Relaxed surfaces of MgTe (P63mc)

Miller indices refer to the conventional cell with roughly a = 4.6 Å, c = 7.4 Å. A slab's termination, or an adsorbate's site, needn't be the most stable one. Unless it was free, the lattice is the bulk crystal's, which may come from another functional.

A (10-13) slab (28 Mg and 28 Te atoms), relaxed in r2SCAN+rVV10 with the first 22 atoms held:
56
Lattice="9.1201 0 0 2.28 13.9816 0 0 0 28.9998" pbc="T T F"
Te 4.56 11.86 11.624
Te 9.12 11.86 11.624
Mg 2.28 13.463 11.704
Mg 6.84 13.463 11.704
Te 2.28 4.311 11.974
Te 6.84 4.311 11.974
Mg 4.56 3.684 13.451
Mg 9.12 3.684 13.451
Te 2.28 8.514 13.721
Te 6.84 8.514 13.721
Mg 4.56 10.117 13.801
Mg 9.12 10.117 13.801
Te 4.56 0.965 14.071
Te 9.12 0.965 14.071
Mg 2.28 0.338 15.548
Mg 6.84 0.338 15.548
Te 4.56 5.167 15.818
Te 9.12 5.167 15.818
Mg 2.28 6.771 15.898
Mg 6.84 6.771 15.898
Te 4.56 11.6 16.168
Te 9.12 11.6 16.168
Te 6.89 4.396 7.347
Te 2.238 4.472 7.309
Te 2.486 11.258 7.786
Te 6.64 11.27 7.794
Mg 4.575 5.583 8.054
Mg 9.112 5.757 8.107
Mg 4.56 13.105 8.534
Mg 9.125 10.861 8.951
Mg 4.563 10.103 9.091
Te 9.241 1.128 9.504
Te 4.443 1.159 9.518
Mg 6.855 2.627 9.46
Mg 2.265 2.855 9.545
Te 9.119 7.918 9.829
Te 4.563 7.517 10.017
Mg 2.172 7.028 11.295
Mg 6.95 7.027 11.297
Mg 2.271 10.851 17.657
Mg 6.849 10.856 17.658
Mg 4.698 3.277 17.93
Mg 8.982 3.274 17.929
Te 6.839 1.612 17.957
Te 2.28 1.799 18.022
Te 2.28 8.117 18.338
Te 6.839 8.134 18.324
Mg 4.564 6.65 18.679
Mg 9.115 6.647 18.669
Mg 4.559 13.129 19.035
Mg 9.12 13.099 19.108
Te 2.303 12.1 20.104
Te 6.816 12.107 20.106
Mg 2.28 3.82 20.173
Te 4.803 4.576 20.392
Te 8.876 4.578 20.389

A (10-10) slab (8 Mg and 8 Te atoms), relaxed in r2SCAN+rVV10:
16
Lattice="4.56 0 0 0 7.4247 0 0 0 27.4837" pbc="T T F"
Te 2.28 2.904 6.924
Mg 2.28 0.396 7.816
Mg 0 3.588 8.332
Te 0 6.447 8.525
Te 0 2.722 11.037
Mg 0 7.353 11.185
Mg 2.28 3.618 12.366
Te 2.28 6.416 12.476
Te 2.28 2.704 15.008
Mg 2.28 7.33 15.117
Mg 0 3.641 16.299
Te 0 6.434 16.446
Te 0 2.735 18.959
Mg 0 7.3 19.152
Mg 2.28 4.109 19.668
Te 2.28 6.616 20.559

A (21-30) slab (14 Mg and 14 Te atoms), relaxed in r2SCAN+rVV10:
28
Lattice="7.4247 0 0 0 12.0647 0 0 0 23.7733" pbc="T T F"
Te 2.823 9.579 6.981
Te 6.516 6.712 7.553
Mg 0.288 9.131 7.789
Mg 3.967 7.425 8.142
Te 2.8 1.82 8.356
Mg 3.529 11.305 9.031
Te 6.393 11.172 9.136
Mg 0.301 1.519 9.27
Mg 7.31 6.027 10.1
Te 2.712 6.011 10.162
Mg 3.613 3.343 10.48
Te 6.419 3.44 10.732
Mg 7.297 10.31 11.648
Te 2.691 10.385 11.593
Mg 3.585 7.787 12.125
Te 6.403 7.712 12.18
Te 2.707 2.592 13.041
Mg 7.325 2.69 13.293
Te 6.424 0.021 13.611
Mg 3.597 0.006 13.673
Mg 4.013 4.513 14.503
Te 2.681 6.925 14.637
Mg 7.241 6.792 14.742
Te 6.512 4.212 15.417
Mg 0.254 10.672 15.631
Mg 4 8.966 15.984
Te 2.804 11.385 16.221
Te 6.535 8.518 16.792

A (11-20) slab (14 Mg and 14 Te atoms), relaxed in r2SCAN+rVV10:
28
Lattice="7.4247 0 0 0 7.8982 0 0 0 28.0001" pbc="T T F"
Te 6.545 2.486 6.977
Te 2.833 5.412 6.977
Mg 3.997 3.07 7.692
Mg 0.285 4.828 7.692
Mg 7.345 1.322 9.346
Mg 3.633 6.576 9.346
Te 2.741 1.339 9.447
Te 6.453 6.559 9.447
Mg 3.649 2.635 11.746
Te 6.451 2.619 11.69
Te 2.738 5.28 11.69
Mg 7.362 5.263 11.746
Te 2.717 1.308 14
Mg 7.347 1.328 14
Mg 3.634 6.57 14
Te 6.43 6.59 14
Mg 3.649 2.635 16.254
Te 6.451 2.619 16.31
Te 2.738 5.28 16.31
Mg 7.362 5.263 16.254
Te 2.741 1.339 18.553
Te 6.453 6.559 18.553
Mg 7.345 1.322 18.654
Mg 3.633 6.576 18.654
Mg 3.997 3.07 20.308
Mg 0.285 4.828 20.308
Te 6.545 2.486 21.023
Te 2.833 5.412 21.023

A (11-23) slab (14 Mg and 14 Te atoms), relaxed in r2SCAN+rVV10 with the first 12 atoms held:
28
Lattice="7.8982 0 0 3.9491 10.0952 0 0 0 25.4356" pbc="T T F"
Mg 5.265 8.192 10.514
Te 5.265 1.696 10.73
Mg 2.633 2.372 11.352
Te 6.582 5.971 11.568
Mg 9.215 6.647 12.191
Te 1.316 0.151 12.406
Mg 6.582 0.827 13.029
Te 2.633 4.426 13.245
Mg 5.265 5.102 13.868
Te 9.215 8.701 14.083
Mg 6.582 9.377 14.706
Te 6.582 2.881 14.922
Te 4.932 3.894 7.18
Mg 3.341 1.747 8.068
Te 6.615 9.141 8.086
Mg 2.853 5.083 8.399
Te 9.026 3.11 9.057
Mg 6.411 3.987 9.552
Mg 8.795 9.33 9.573
Te 10.622 7.382 9.837
Mg 9.251 3.507 15.63
Te 5.551 7.08 15.848
Mg 10.821 7.66 16.543
Te 2.332 1.177 16.634
Mg 5.023 1.282 16.638
Te 9.548 5.412 17.523
Mg 7.851 7.507 17.494
Te 9.707 9.416 18.333

A (10-12) slab (24 Mg and 24 Te atoms), relaxed in r2SCAN+rVV10 with the first 24 atoms held:
48
Lattice="9.1201 0 0 0 10.8401 0 0 0 30.5492" pbc="T T F"
Mg 0 1.25 11.668
Mg 4.56 1.25 11.668
Te 2.28 10.501 11.9
Te 6.84 10.501 11.9
Mg 0 5.711 12.57
Mg 4.56 5.711 12.57
Te 0 3.163 13.703
Te 4.56 3.163 13.703
Mg 2.28 9.212 14.373
Mg 6.84 9.212 14.373
Te 0 7.624 14.605
Te 4.56 7.624 14.605
Mg 2.28 2.833 15.275
Mg 6.84 2.833 15.275
Te 2.28 0.286 16.408
Te 6.84 0.286 16.408
Mg 0 6.335 17.078
Mg 4.56 6.335 17.078
Te 2.28 4.747 17.31
Te 6.84 4.747 17.31
Mg 0 10.796 17.979
Mg 4.56 10.796 17.979
Te 0 8.248 19.113
Te 4.56 8.248 19.113
Te 4.56 8.911 8.05
Mg 0 0.21 8.175
Te 0 8.486 8.249
Te 4.56 2.256 9.018
Te 0 2.706 9.159
Mg 2.523 3.895 9.58
Mg 6.597 3.895 9.58
Mg 2.47 8.654 9.668
Mg 6.65 8.654 9.668
Te 2.281 6.131 11.046
Te 6.839 6.131 11.046
Mg 2.422 3.467 19.783
Mg 6.698 3.467 19.783
Te 4.56 1.76 20.017
Te 0 1.961 20.061
Mg 2.287 7.724 20.789
Mg 6.833 7.724 20.789
Mg 4.56 10.446 21.746
Mg 0 10.493 21.692
Mg 0 4.508 21.854
Te 2.537 5.196 21.901
Te 6.583 5.196 21.901
Te 2.256 9.569 22.84
Te 6.864 9.569 22.84

A (30-31) slab (16 Mg and 16 Te atoms), relaxed in r2SCAN+rVV10 with the first 13 atoms held:
32
Lattice="4.56 0 0 2.28 22.6216 0 0 0 25.3373" pbc="T T F"
Te 4.56 13.258 10.888
Mg 2.28 21.703 11.048
Te 4.56 1.832 11.536
Mg 4.56 17.818 11.697
Te 4.56 20.569 12.184
Mg 4.56 6.393 12.345
Te 4.56 9.143 12.832
Mg 2.28 2.507 12.993
Te 2.28 5.258 13.48
Mg 4.56 13.703 13.641
Te 4.56 16.454 14.128
Mg 2.28 9.818 14.289
Te 2.28 12.569 14.777
Te 2.28 2.805 7.494
Mg 2.28 0.13 7.952
Te 2.28 21.297 8.331
Te 2.28 10.028 8.809
Mg 4.56 3.068 8.975
Mg 2.28 7.369 9.105
Te 4.56 5.949 9.61
Te 2.28 17.362 10.19
Mg 4.56 10.482 10.269
Mg 2.28 14.746 10.443
Mg 2.28 17.852 14.88
Mg 4.56 21.088 14.945
Te 2.28 1.333 15.546
Mg 2.28 6.003 16.223
Mg 4.56 10.565 16.242
Te 2.28 20.135 16.23
Mg 4.56 2.721 16.254
Te 2.28 9.036 16.922
Te 4.56 5.127 17.49

A (20-21) slab (14 Mg and 14 Te atoms), relaxed in r2SCAN+rVV10 with the first 10 atoms held:
28
Lattice="4.56 0 0 2.28 15.3656 0 0 0 27.9956" pbc="T T F"
Te 4.56 1.347 11.694
Te 4.56 12.787 12.012
Mg 4.56 5.823 12.885
Mg 2.28 1.897 13.203
Te 4.56 8.523 13.603
Te 2.28 4.597 13.921
Mg 4.56 12.998 14.793
Mg 2.28 9.072 15.111
Te 2.28 0.332 15.511
Te 2.28 11.772 15.829
Te 2.28 2.605 7.737
Mg 4.56 15.276 7.923
Te 2.28 13.773 8.161
Mg 4.56 2.794 9.236
Te 2.28 9.688 9.65
Mg 2.28 7.037 9.756
Te 4.56 5.556 10.138
Mg 2.28 13.998 10.873
Mg 4.56 10.11 11.128
Mg 2.28 4.632 16.692
Mg 4.56 1.28 16.804
Te 2.28 7.574 17.534
Te 4.56 3.736 17.964
Mg 4.56 8.849 18.202
Mg 2.28 12.091 18.514
Te 2.28 14.9 19.324
Te 4.56 11.042 19.925
Mg 4.56 13.783 20.101
